Relaxed point defects in Nd3TaO7 (C2221)

Each is one defect in a periodic cell, named by the atoms that it adds and removes. Nearby atoms may have rearranged, and its site needn't be the most stable one. Unless it was free, the lattice is the bulk crystal's, which may come from another functional.

Ta in place of one Nd atom (Nd17O42Ta7, charge +2), loosely relaxed in r2SCAN:
66
Lattice="3.8834 -5.4315 -7.6643 3.8834 5.4315 -7.6643 7.7667 0 7.6643" pbc="T T T"
Nd 7.955 0.025 -11.465
O 7.678 -1.458 -9.585
O 11.611 0.653 -9.627
Nd 5.698 2.511 -9.621
O 7.784 1.41 -9.548
Nd 5.91 -2.912 -9.417
O 10.218 -1.308 -7.919
O 6.281 4.185 -7.905
Nd 15.267 -0.083 -7.741
Ta 11.642 0.01 -7.672
Nd 7.493 -0.039 -7.615
O 5.435 1.257 -7.493
O 10.331 1.421 -7.434
O 5.424 -1.458 -7.336
O 6.58 -3.928 -7.114
O 4.171 -3.645 -5.785
Nd 9.846 -2.536 -5.8
O 11.679 -0.631 -5.761
O 7.766 1.43 -5.768
Nd 5.956 2.917 -5.77
Ta 5.851 -2.658 -5.673
O 7.603 -1.644 -5.693
O 3.523 -0.316 -5.742
Nd 9.603 2.875 -5.728
O 3.867 4.088 -5.721
O 6.366 -3.976 -4.244
O 9.243 -4.144 -4.112
O 5.275 -1.494 -4.086
O 5.281 1.326 -4.055
O 13.152 1.267 -4.139
O 10.143 1.306 -4.039
Ta 3.816 0.053 -3.866
O 2.336 1.349 -3.944
Nd 7.948 -0.017 -3.835
Ta 11.673 -0.005 -3.832
O 10.073 -1.294 -3.69
O 2.395 -1.33 -3.593
O 9.125 4.033 -3.563
O 6.177 4.234 -3.645
O 12.923 -1.444 -3.482
Nd 9.588 -2.911 -1.99
O 7.726 1.406 -1.962
Nd 5.67 2.554 -1.951
O 11.657 -4.049 -1.902
Nd 5.966 -2.924 -1.924
O 7.735 -1.482 -1.935
O 3.82 0.628 -1.883
O 11.68 0.641 -1.922
Nd 9.822 2.474 -1.907
O 11.626 3.935 -1.936
O 10.408 -1.411 -0.355
O 5.369 -1.319 -0.246
O 9.28 4.116 -0.226
Ta 3.896 -0.017 0.016
Nd 7.511 0.027 -0.017
Ta 11.575 0.059 0.04
O 9.337 -4.137 0.195
O 5.457 1.29 0.161
O 10.216 1.387 0.211
Nd 9.886 -2.487 1.853
O 7.797 -1.413 1.892
O 3.913 -0.704 1.913
O 7.775 1.496 1.906
Nd 9.556 2.936 1.979
Ta 3.967 -0.03 3.814
Nd 7.986 0.01 3.813

Ta in place of one Nd atom (Nd17O42Ta7, charge +1, atomic moments summing to 0.8 μB), loosely relaxed in r2SCAN:
66
Lattice="3.8834 -5.4315 -7.6643 3.8834 5.4315 -7.6643 7.7667 0 7.6643" pbc="T T T"
Nd 7.999 0.031 -11.478
O 7.694 -1.459 -9.603
O 11.621 0.649 -9.616
Nd 5.692 2.516 -9.623
O 7.776 1.41 -9.55
Nd 5.907 -2.904 -9.427
O 10.221 -1.303 -7.923
O 6.276 4.184 -7.9
Nd 15.267 -0.078 -7.726
Ta 11.651 0.011 -7.662
Nd 7.453 -0.054 -7.628
O 5.435 -1.436 -7.465
O 5.428 1.276 -7.485
O 10.352 1.437 -7.425
O 6.582 -3.94 -7.129
O 4.168 -3.696 -5.829
Nd 9.848 -2.521 -5.802
O 11.679 -0.63 -5.758
O 3.528 -0.358 -5.755
O 7.775 1.431 -5.78
Nd 5.957 2.915 -5.775
Ta 5.844 -2.676 -5.661
O 7.589 -1.641 -5.708
Nd 9.607 2.894 -5.723
O 3.87 4.08 -5.714
O 6.301 -4.008 -4.176
O 9.191 -4.115 -4.131
O 5.235 -1.474 -4.145
O 5.297 1.339 -4.054
O 13.15 1.271 -4.145
O 10.134 1.309 -4.035
O 2.312 1.351 -3.917
Ta 3.864 0.03 -3.835
Nd 7.96 -0.013 -3.849
Ta 11.675 0.005 -3.817
O 10.068 -1.29 -3.69
O 2.367 -1.328 -3.606
O 6.185 4.212 -3.638
O 12.907 -1.443 -3.476
O 9.122 4.041 -3.544
Nd 9.574 -2.914 -1.995
O 7.726 -1.478 -1.954
O 7.737 1.401 -1.96
Nd 5.672 2.546 -1.951
O 11.643 -4.047 -1.896
Nd 5.958 -2.915 -1.9
O 3.858 0.616 -1.867
O 11.681 0.653 -1.928
Nd 9.835 2.475 -1.889
O 11.631 3.94 -1.932
O 10.36 -1.389 -0.366
O 5.386 -1.315 -0.226
O 9.285 4.119 -0.219
Ta 3.878 0.009 0.015
Nd 7.505 0.013 -0.013
Ta 11.587 0.028 0.071
O 9.342 -4.134 0.194
O 5.465 1.301 0.171
O 10.237 1.404 0.214
Nd 9.913 -2.481 1.852
O 7.81 -1.415 1.895
O 3.916 -0.724 1.927
O 7.766 1.497 1.906
Nd 9.573 2.909 2.001
Ta 3.955 -0.031 3.815
Nd 8.043 0.012 3.822
